Relaxed structures: BaHfV2O8

In BaHfV2O8, every V atom was replaced by As, Nb, Sb or Ta. Each began in the structure of BaHfV2O8, and the atoms and the lattice relaxed within its symmetry.

BaHfV2O8 (P-3m1), relaxed in r2SCAN (VASP):
{"group": "P-3m1", "cell": {"a": 5.61, "c": 7.281}, "sites": [["Ba", "1a", 0, 0, 0], ["Hf", "1b", 0, 0, 0.5], ["O", "2d", "1/3", "2/3", 0.022], ["O", "6i", 0.164, 0.328, 0.3224], ["V", "2d", "1/3", "2/3", 0.2488]]}

BaHfV2O8 (P-3m1), relaxed in LDA+U (GPAW):
{"group": "P-3m1", "cell": {"a": 5.548, "c": 7.143}, "sites": [["Ba", "1a", 0, 0, 0], ["Hf", "1b", 0, 0, 0.5], ["O", "2d", "1/3", "2/3", 0.0154], ["O", "6i", 0.1638, 0.3276, 0.3185], ["V", "2d", "1/3", "2/3", 0.2434]]}

BaHfV2O8 (P-3m1), relaxed in optPBE-vdW (VASP):
{"group": "P-3m1", "cell": {"a": 5.661, "c": 7.319}, "sites": [["Ba", "1a", 0, 0, 0], ["Hf", "1b", 0, 0, 0.5], ["O", "2d", "1/3", "2/3", 0.0197], ["O", "6i", 0.164, 0.328, 0.3215], ["V", "2d", "1/3", "2/3", 0.2474]]}

BaHfV2O8 (P-3m1), relaxed in SCAN (VASP):
{"group": "P-3m1", "cell": {"a": 5.605, "c": 7.252}, "sites": [["Ba", "1a", 0, 0, 0], ["Hf", "1b", 0, 0, 0.5], ["O", "2d", "1/3", "2/3", 0.0228], ["O", "6i", 0.1638, 0.3276, 0.323], ["V", "2d", "1/3", "2/3", 0.2504]]}

BaHfV2O8 (P-3m1), relaxed in vdW-DF-C09 (SIESTA):
{"group": "P-3m1", "cell": {"a": 5.603, "c": 7.244}, "sites": [["Ba", "1a", 0, 0, 0], ["Hf", "1b", 0, 0, 0.5], ["O", "2d", "1/3", "2/3", 0.0149], ["O", "6i", 0.1636, 0.3272, 0.3193], ["V", "2d", "1/3", "2/3", 0.244]]}

BaHfAs2O8 (P-3m1), relaxed in PBEsol (VASP):
{"group": "P-3m1", "cell": {"a": 5.497, "c": 7.379}, "sites": [["As", "2d", "1/3", "2/3", 0.2431], ["Ba", "1a", 0, 0, 0], ["Hf", "1b", 0, 0, 0.5], ["O", "2d", "1/3", "2/3", 0.0164], ["O", "6i", 0.1654, 0.3308, 0.3247]]}

BaHfAs2O8 (P-3m1), relaxed in optPBE-vdW (VASP):
{"group": "P-3m1", "cell": {"a": 5.556, "c": 7.485}, "sites": [["As", "2d", "1/3", "2/3", 0.2449], ["Ba", "1a", 0, 0, 0], ["Hf", "1b", 0, 0, 0.5], ["O", "2d", "1/3", "2/3", 0.0195], ["O", "6i", 0.1656, 0.3313, 0.3255]]}

BaHfAs2O8 (P-3m1), relaxed in HSE06 (VASP):
{"group": "P-3m1", "cell": {"a": 5.487, "c": 7.52}, "sites": [["As", "2d", "1/3", "2/3", 0.2509], ["Ba", "1a", 0, 0, 0], ["Hf", "1b", 0, 0, 0.5], ["O", "2d", "1/3", "2/3", 0.0308], ["O", "6i", 0.1667, 0.3334, 0.3291]]}

BaHfNb2O8 (P-3m1), relaxed in PBEsol (VASP):
{"group": "P-3m1", "cell": {"a": 5.865, "c": 7.141}, "sites": [["Ba", "1a", 0, 0, 0], ["Hf", "1b", 0, 0, 0.5], ["Nb", "2d", "1/3", "2/3", 0.2434], ["O", "2d", "1/3", "2/3", 0.9946], ["O", "6i", 0.1575, 0.3149, 0.3195]]}

BaHfNb2O8 (P-3m1), relaxed in optPBE-vdW (VASP):
{"group": "P-3m1", "cell": {"a": 5.924, "c": 7.249}, "sites": [["Ba", "1a", 0, 0, 0], ["Hf", "1b", 0, 0, 0.5], ["Nb", "2d", "1/3", "2/3", 0.2448], ["O", "2d", "1/3", "2/3", 0.9974], ["O", "6i", 0.1579, 0.3159, 0.3209]]}

BaHfNb2O8 (P-3m1), relaxed in HSE06 (VASP):
{"group": "P-3m1", "cell": {"a": 5.876, "c": 7.228}, "sites": [["Ba", "1a", 0, 0, 0], ["Hf", "1b", 0, 0, 0.5], ["Nb", "2d", "1/3", "2/3", 0.2487], ["O", "2d", "1/3", "2/3", 0.0049], ["O", "6i", 0.1582, 0.3163, 0.3226]]}

BaHfSb2O8 (P-3m1), relaxed in PBEsol (VASP):
{"group": "P-3m1", "cell": {"a": 5.8, "c": 7.284}, "sites": [["Ba", "1a", 0, 0, 0], ["Hf", "1b", 0, 0, 0.5], ["O", "2d", "1/3", "2/3", 0.9767], ["O", "6i", 0.1567, 0.3135, 0.3216], ["Sb", "2d", "1/3", "2/3", 0.2324]]}

BaHfSb2O8 (P-3m1), relaxed in optPBE-vdW (VASP):
{"group": "P-3m1", "cell": {"a": 5.866, "c": 7.393}, "sites": [["Ba", "1a", 0, 0, 0], ["Hf", "1b", 0, 0, 0.5], ["O", "2d", "1/3", "2/3", 0.981], ["O", "6i", 0.157, 0.314, 0.3226], ["Sb", "2d", "1/3", "2/3", 0.2352]]}

BaHfSb2O8 (P-3m1), relaxed in HSE06 (VASP):
{"group": "P-3m1", "cell": {"a": 5.801, "c": 7.386}, "sites": [["Ba", "1a", 0, 0, 0], ["Hf", "1b", 0, 0, 0.5], ["O", "2d", "1/3", "2/3", 0.9897], ["O", "6i", 0.158, 0.3159, 0.3253], ["Sb", "2d", "1/3", "2/3", 0.2395]]}

BaHfTa2O8 (P-3m1), relaxed in PBEsol (VASP):
{"group": "P-3m1", "cell": {"a": 5.869, "c": 7.152}, "sites": [["Ba", "1a", 0, 0, 0], ["Hf", "1b", 0, 0, 0.5], ["O", "2d", "1/3", "2/3", 0.9924], ["O", "6i", 0.1573, 0.3145, 0.32], ["Ta", "2d", "1/3", "2/3", 0.2434]]}

BaHfTa2O8 (P-3m1), relaxed in LDA+U (GPAW):
{"group": "P-3m1", "cell": {"a": 5.804, "c": 7.097}, "sites": [["Ba", "1a", 0, 0, 0], ["Hf", "1b", 0, 0, 0.5], ["O", "2d", "1/3", "2/3", 0.9905], ["O", "6i", 0.1578, 0.3156, 0.3186], ["Ta", "2d", "1/3", "2/3", 0.241]]}

BaHfTa2O8 (P-3m1), relaxed in optPBE-vdW (VASP):
{"group": "P-3m1", "cell": {"a": 5.931, "c": 7.26}, "sites": [["Ba", "1a", 0, 0, 0], ["Hf", "1b", 0, 0, 0.5], ["O", "2d", "1/3", "2/3", 0.9954], ["O", "6i", 0.1577, 0.3154, 0.3214], ["Ta", "2d", "1/3", "2/3", 0.2451]]}

BaHfTa2O8 (P-3m1), relaxed in SCAN (VASP):
{"group": "P-3m1", "cell": {"a": 5.855, "c": 7.2}, "sites": [["Ba", "1a", 0, 0, 0], ["Hf", "1b", 0, 0, 0.5], ["O", "2d", "1/3", "2/3", 0.9981], ["O", "6i", 0.1577, 0.3154, 0.3223], ["Ta", "2d", "1/3", "2/3", 0.2463]]}

BaHfTa2O8 (P-3m1), relaxed in HSE06 (VASP):
{"group": "P-3m1", "cell": {"a": 5.882, "c": 7.245}, "sites": [["Ba", "1a", 0, 0, 0], ["Hf", "1b", 0, 0, 0.5], ["O", "2d", "1/3", "2/3", 0.0025], ["O", "6i", 0.1579, 0.3158, 0.3232], ["Ta", "2d", "1/3", "2/3", 0.2487]]}

BaHfTa2O8 (P-3m1), relaxed in vdW-DF-C09 (SIESTA):
{"group": "P-3m1", "cell": {"a": 5.868, "c": 7.193}, "sites": [["Ba", "1a", 0, 0, 0], ["Hf", "1b", 0, 0, 0.5], ["O", "2d", "1/3", "2/3", 0.9913], ["O", "6i", 0.1575, 0.3149, 0.3194], ["Ta", "2d", "1/3", "2/3", 0.242]]}

BaHfAs2O8 (P-3m1), held on the lattice of BaHfV2O8, relaxed in r2SCAN (VASP):
{"group": "P-3m1", "cell": {"a": 5.61, "c": 7.28}, "sites": [["As", "2d", "1/3", "2/3", 0.2487], ["Ba", "1a", 0, 0, 0], ["Hf", "1b", 0, 0, 0.5], ["O", "2d", "1/3", "2/3", 0.0206], ["O", "6i", 0.1681, 0.3362, 0.3287]]}

BaHfAs2O8 (P-3m1), held on the lattice of BaHfV2O8, relaxed in PBEsol (VASP):
{"group": "P-3m1", "cell": {"a": 5.599, "c": 7.206}, "sites": [["As", "2d", "1/3", "2/3", 0.2437], ["Ba", "1a", 0, 0, 0], ["Hf", "1b", 0, 0, 0.5], ["O", "2d", "1/3", "2/3", 0.0119], ["O", "6i", 0.1668, 0.3335, 0.3257]]}

BaHfAs2O8 (P-3m1), held on the lattice of BaHfV2O8, relaxed in optPBE-vdW (VASP):
{"group": "P-3m1", "cell": {"a": 5.661, "c": 7.319}, "sites": [["As", "2d", "1/3", "2/3", 0.2456], ["Ba", "1a", 0, 0, 0], ["Hf", "1b", 0, 0, 0.5], ["O", "2d", "1/3", "2/3", 0.0153], ["O", "6i", 0.1669, 0.3339, 0.3264]]}

BaHfAs2O8 (P-3m1), held on the lattice of BaHfV2O8, relaxed in HSE06 (VASP):
{"group": "P-3m1", "cell": {"a": 5.606, "c": 7.3}, "sites": [["As", "2d", "1/3", "2/3", 0.251], ["Ba", "1a", 0, 0, 0], ["Hf", "1b", 0, 0, 0.5], ["O", "2d", "1/3", "2/3", 0.0247], ["O", "6i", 0.1683, 0.3367, 0.3298]]}
